Relaxed crystal structures

SrMg2Bi2 (P-3m1), relaxed in r2SCAN+rVV10:
{"group": "P-3m1", "cell": {"a": 4.798, "c": 7.936}, "sites": [["Sr", "1a", 0, 0, 0], ["Mg", "2d", "1/3", "2/3", 0.3743], ["Bi", "2d", "1/3", "2/3", 0.7467]]}

Bi2MgTe4 (R-3m), relaxed in r2SCAN+rVV10:
{"group": "R-3m", "cell": {"a": 4.347, "c": 41.816}, "sites": [["Mg", "3a", 0, 0, 0], ["Bi", "6c", 0, 0, 0.4224], ["Te", "6c", 0, 0, 0.1301], ["Te", "6c", 0, 0, 0.2948]]}

Sr2AuBi (Fm-3m), relaxed in r2SCAN+rVV10:
{"group": "Fm-3m", "cell": {"a": 7.912}, "sites": [["Sr", "8c", 0.25, 0.25, 0.25], ["Au", "4a", 0, 0, 0], ["Bi", "4b", 0.5, 0.5, 0.5]]}

Sr2Pb (Fm-3m), relaxed in r2SCAN+rVV10:
{"group": "Fm-3m", "cell": {"a": 8.016}, "sites": [["Sr", "8c", 0.25, 0.25, 0.25], ["Pb", "4a", 0, 0, 0]]}

CsMgBi (P4/nmm), relaxed in r2SCAN+rVV10:
{"group": "P4/nmm", "origin": 2, "cell": {"a": 4.998, "c": 9.017}, "sites": [["Cs", "2c", 0.25, 0.25, 0.6433], ["Mg", "2a", 0.75, 0.25, 0], ["Bi", "2c", 0.25, 0.25, 0.1841]]}

CsSrBi (P4/nmm), relaxed in r2SCAN+rVV10:
{"group": "P4/nmm", "origin": 2, "cell": {"a": 5.741, "c": 8.948}, "sites": [["Cs", "2c", 0.25, 0.25, 0.6313], ["Sr", "2a", 0.75, 0.25, 0], ["Bi", "2c", 0.25, 0.25, 0.1989]]}

KSrBi (P4/nmm), relaxed in r2SCAN+rVV10:
{"group": "P4/nmm", "origin": 2, "cell": {"a": 5.634, "c": 8.512}, "sites": [["K", "2c", 0.25, 0.25, 0.6267], ["Sr", "2a", 0.75, 0.25, 0], ["Bi", "2c", 0.25, 0.25, 0.2146]]}

Rb2SrMgBi2 (Pmc21), relaxed in r2SCAN+rVV10:
{"group": "Pmc2_1", "cell": {"a": 5.146, "b": 10.293, "c": 8.354}, "sites": [["Rb", "2b", 0.5, 0.3411, 0.02], ["Rb", "2a", 0, 0.5753, 0.2166], ["Sr", "2b", 0.5, 0.9583, 0.1932], ["Mg", "2a", 0, 0.1695, 0.3489], ["Bi", "2a", 0, 0.1047, -0.0195], ["Bi", "2b", 0.5, 0.3018, 0.4413]]}

Cs2SrMgBi2 (Pmc21), relaxed in r2SCAN+rVV10:
{"group": "Pmc2_1", "cell": {"a": 5.218, "b": 10.702, "c": 8.389}, "sites": [["Cs", "2b", 0.5, 0.3415, 0.015], ["Cs", "2a", 0, 0.5727, 0.2091], ["Sr", "2b", 0.5, 0.9628, 0.1968], ["Mg", "2a", 0, 0.1619, 0.3519], ["Bi", "2a", 0, 0.1009, 0.9829], ["Bi", "2b", 0.5, 0.2866, 0.4444]]}

CsSrBi (Pnma), relaxed in r2SCAN+rVV10:
{"group": "Pnma", "cell": {"a": 9.996, "b": 5.714, "c": 9.51}, "sites": [["Cs", "4c", 0.0055, 0.25, 0.6564], ["Sr", "4c", 0.1443, 0.25, 0.0769], ["Bi", "4c", 0.3073, 0.25, 0.3882]]}

RbSrBi (P-62m), relaxed in r2SCAN+rVV10:
{"group": "P-62m", "cell": {"a": 8.951, "c": 5.539}, "sites": [["Rb", "3g", 0.5751, 0, 0.5], ["Sr", "3f", 0.267, 0, 0], ["Bi", "2c", "1/3", "2/3", 0], ["Bi", "1b", 0, 0, 0.5]]}

LiSrBi (Pnma), relaxed in r2SCAN+rVV10:
{"group": "Pnma", "cell": {"a": 8.148, "b": 4.895, "c": 8.592}, "sites": [["Sr", "4c", 0.0039, 0.25, 0.7082], ["Li", "4c", 0.1593, 0.25, 0.0754], ["Bi", "4c", 0.2757, 0.25, 0.4063]]}

Cs2SrMgBi2 (Ibam), relaxed in r2SCAN+rVV10:
{"group": "Ibam", "cell": {"a": 7.687, "b": 17.622, "c": 7.666}, "sites": [["Cs", "8j", 0.761, 0.1803, 0], ["Sr", "4b", 0.5, 0, 0.25], ["Mg", "4a", 0, 0, 0.25], ["Bi", "8j", 0.2208, 0.0943, 0]]}

Cs2SrMgBi2 (P21/m), relaxed in r2SCAN+rVV10:
{"group": "P2_1/m", "cell": {"a": 10.84, "b": 5.355, "c": 8.939, "beta": 90.33}, "sites": [["Cs", "2e", 0.366, 0.25, 0.3627], ["Cs", "2e", 0.8854, 0.25, 0.3573], ["Sr", "2e", 0.368, 0.75, 0.0019], ["Mg", "2e", 0.1215, 0.25, -0.0061], ["Bi", "2e", 0.1094, 0.75, 0.1824], ["Bi", "2e", 0.3601, 0.25, 0.7951]]}

Cs2SrMgBi2 (P21/m), relaxed in r2SCAN+rVV10:
{"group": "P2_1/m", "cell": {"a": 9.683, "b": 5.49, "c": 9.049, "beta": 89.9}, "sites": [["Cs", "2e", -0.0051, 0.25, 0.6688], ["Cs", "2e", 0.502, 0.25, 0.8589], ["Sr", "2e", 0.6507, 0.25, 0.4224], ["Mg", "2e", 0.1363, 0.25, 0.0746], ["Bi", "2e", 0.8269, 0.25, 0.0932], ["Bi", "2e", 0.3052, 0.25, 0.3639]]}
